Relaxed structures from a DFT study of CO adsorbed on Si0.5Ge0.5(100)-(2×1), with one H on each dimer atom

They can include metastable forms and reference structures, such as a clean host or a free molecule. Learned potentials proposed many of the starting structures, and made any amorphous part.

A slab (CGe28H24OSi28), relaxed in r2SCAN+rVV10 with the first 32 atoms held:
82
Lattice="11.0667 0 0 0 11.0667 0 0 0 28" pbc="T T F"
H 3.598 0.842 5.015
H 9.121 0.841 5.006
H 4.704 1.916 5.021
H 10.257 1.954 5.036
H 0.807 3.582 5.037
H 6.372 3.599 5.017
H 1.93 4.685 5.029
H 7.483 4.721 5.046
H 9.133 6.326 5.044
H 3.584 6.371 5
H 4.724 7.489 5.036
H 10.237 7.505 5.044
H 0.831 9.102 5.049
H 6.342 9.119 5.042
H 1.928 10.234 5.017
H 7.467 10.225 5.018
Ge 2.767 0 5.959
Ge 8.3 0 5.959
Si 0 2.767 5.959
Ge 5.533 2.767 5.959
Ge 2.767 5.533 5.959
Si 8.3 5.533 5.959
Si 0 8.3 5.959
Si 5.533 8.3 5.959
Si 1.383 1.383 7.343
Ge 6.917 1.383 7.343
Si 4.15 4.15 7.343
Ge 9.683 4.15 7.343
Si 1.383 6.917 7.343
Si 6.917 6.917 7.343
Ge 4.15 9.683 7.343
Ge 9.683 9.683 7.343
Si 2.724 2.807 8.675
Si 0.051 5.513 8.703
Ge 5.533 5.534 8.721
Ge 2.753 8.277 8.742
Si 8.258 8.303 8.688
Si 5.549 11.046 8.714
Ge 11.064 0.045 8.76
Ge 8.333 2.74 8.786
Ge 4.118 1.384 9.984
Ge 9.665 6.9 9.986
Si 1.369 4.13 10.137
Si 6.933 4.162 10.058
Si 1.395 9.701 10.055
Si 9.715 1.399 10.229
Ge 4.16 6.917 10.223
Ge 6.905 9.666 10.169
Ge 5.534 2.776 11.364
Si 8.279 5.543 11.355
Ge 11.054 8.323 11.363
Si 2.768 11.056 11.353
Si 0.037 2.766 11.579
Ge 2.729 5.492 11.623
Si 5.535 8.304 11.639
Ge 8.34 11.059 11.633
Si 1.459 1.288 12.819
Ge 9.632 4.239 12.849
Si 6.988 6.837 12.841
Si 4.08 9.775 12.835
Ge 6.829 1.437 12.928
Ge 1.285 6.987 12.933
Si 9.78 9.609 12.908
Ge 4.227 4.075 12.951
Si 4.997 0.453 14.108
Ge 3.262 2.172 14.142
Si 6.071 5.072 14.11
Si 10.515 6.055 14.132
Ge 8.793 7.787 14.117
Ge 2.261 8.883 14.121
Si 0.506 10.595 14.068
Ge 7.781 3.32 14.156
H 5.348 0.039 15.498
H 5.74 5.484 15.507
H 10.838 5.657 15.534
H 8.368 8.156 15.546
H 0.163 11.008 15.462
H 2.834 2.5 15.582
H 8.189 2.979 15.599
H 2.661 8.556 15.57
C 2.739 5.534 15.823
O 2.738 5.546 16.95

A slab (CGe28H24OSi28), relaxed in r2SCAN+rVV10 with the first 32 atoms held:
82
Lattice="11.0667 0 0 0 11.0667 0 0 0 28" pbc="T T F"
H 3.598 0.842 5.015
H 9.121 0.841 5.006
H 4.704 1.916 5.021
H 10.257 1.954 5.036
H 0.807 3.582 5.037
H 6.372 3.599 5.017
H 1.93 4.685 5.029
H 7.483 4.721 5.046
H 9.133 6.326 5.044
H 3.584 6.371 5
H 4.724 7.489 5.036
H 10.237 7.505 5.044
H 0.831 9.102 5.049
H 6.342 9.119 5.042
H 1.928 10.234 5.017
H 7.467 10.225 5.018
Ge 2.767 0 5.959
Ge 8.3 0 5.959
Si 0 2.767 5.959
Ge 5.533 2.767 5.959
Ge 2.767 5.533 5.959
Si 8.3 5.533 5.959
Si 0 8.3 5.959
Si 5.533 8.3 5.959
Si 1.383 1.383 7.343
Ge 6.917 1.383 7.343
Si 4.15 4.15 7.343
Ge 9.683 4.15 7.343
Si 1.383 6.917 7.343
Si 6.917 6.917 7.343
Ge 4.15 9.683 7.343
Ge 9.683 9.683 7.343
Si 2.724 2.806 8.674
Si 0.05 5.513 8.703
Ge 5.534 5.534 8.72
Ge 2.753 8.278 8.742
Si 8.258 8.304 8.689
Si 5.551 11.046 8.715
Ge 11.063 0.045 8.76
Ge 8.333 2.739 8.787
Ge 4.119 1.384 9.983
Ge 9.666 6.901 9.986
Si 1.367 4.126 10.134
Si 6.933 4.162 10.058
Si 1.394 9.701 10.056
Si 9.713 1.395 10.231
Ge 4.164 6.92 10.22
Ge 6.91 9.669 10.171
Ge 5.537 2.773 11.363
Si 8.28 5.543 11.354
Ge 11.049 8.328 11.366
Si 2.769 11.056 11.353
Si 0.035 2.761 11.578
Ge 2.729 5.492 11.61
Si 5.541 8.307 11.639
Ge 8.341 11.058 11.646
Si 1.459 1.285 12.819
Ge 9.632 4.236 12.847
Si 6.991 6.838 12.84
Si 4.084 9.776 12.834
Ge 6.827 1.439 12.938
Ge 4.225 4.077 12.94
Ge 1.287 6.985 12.921
Si 9.781 9.608 12.925
Si 4.988 0.46 14.109
Ge 3.255 2.182 14.14
Si 6.061 5.08 14.107
Si 10.53 6.043 14.129
Ge 8.804 7.771 14.12
Ge 2.272 8.87 14.118
Si 0.522 10.586 14.071
Ge 7.772 3.331 14.156
H 5.325 0.045 15.503
H 5.717 5.492 15.501
H 10.87 5.645 15.526
H 0.202 10.998 15.47
H 2.828 2.524 15.577
H 8.181 3.006 15.603
H 8.376 8.116 15.555
H 2.671 8.529 15.563
C 8.351 0.012 15.791
O 8.35 0.036 16.918

A slab (CGe28H24OSi28), relaxed in r2SCAN+rVV10 with the first 32 atoms held:
82
Lattice="11.0667 0 0 0 11.0667 0 0 0 28" pbc="T T F"
H 3.598 0.842 5.015
H 9.121 0.841 5.006
H 4.704 1.916 5.021
H 10.257 1.954 5.036
H 0.807 3.582 5.037
H 6.372 3.599 5.017
H 1.93 4.685 5.029
H 7.483 4.721 5.046
H 9.133 6.326 5.044
H 3.584 6.371 5
H 4.724 7.489 5.036
H 10.237 7.505 5.044
H 0.831 9.102 5.049
H 6.342 9.119 5.042
H 1.928 10.234 5.017
H 7.467 10.225 5.018
Ge 2.767 0 5.959
Ge 8.3 0 5.959
Si 0 2.767 5.959
Ge 5.533 2.767 5.959
Ge 2.767 5.533 5.959
Si 8.3 5.533 5.959
Si 0 8.3 5.959
Si 5.533 8.3 5.959
Si 1.383 1.383 7.343
Ge 6.917 1.383 7.343
Si 4.15 4.15 7.343
Ge 9.683 4.15 7.343
Si 1.383 6.917 7.343
Si 6.917 6.917 7.343
Ge 4.15 9.683 7.343
Ge 9.683 9.683 7.343
Si 2.736 2.803 8.675
Si 0.039 5.516 8.704
Ge 5.53 5.537 8.72
Ge 2.753 8.279 8.741
Si 8.262 8.29 8.689
Si 5.546 11.058 8.714
Ge 11.064 0.046 8.759
Ge 8.336 2.737 8.787
Ge 4.136 1.401 10.013
Ge 9.65 6.884 10.017
Si 1.366 4.125 10.111
Si 6.935 4.165 10.05
Si 1.396 9.703 10.055
Ge 6.907 9.666 10.141
Si 9.717 1.395 10.232
Ge 4.159 6.922 10.223
Ge 5.571 2.802 11.4
Si 8.252 5.514 11.396
Ge 11.053 8.324 11.363
Si 2.77 11.061 11.357
Si 0.054 2.767 11.564
Ge 2.707 5.49 11.595
Si 5.538 8.331 11.619
Ge 8.338 11.035 11.615
Si 1.462 1.29 12.822
Si 6.972 6.871 12.836
Si 4.08 9.781 12.837
Ge 6.848 1.409 12.928
Ge 4.202 4.09 12.935
Ge 9.653 4.218 12.852
Ge 1.283 6.985 12.926
Si 9.782 9.606 12.91
Si 4.997 0.459 14.113
Ge 3.261 2.183 14.148
Si 10.522 6.048 14.135
Ge 8.797 7.784 14.123
Ge 2.265 8.875 14.121
Si 0.509 10.593 14.07
Si 5.679 5.471 14.221
Ge 8.12 2.977 14.291
C 6.862 4.298 15.239
H 4.915 6.282 15.214
H 8.884 2.255 15.414
H 5.348 0.046 15.502
H 10.86 5.654 15.533
H 0.166 11.002 15.463
H 2.837 2.526 15.583
H 8.374 8.153 15.552
H 2.663 8.535 15.565
O 6.866 4.319 16.443
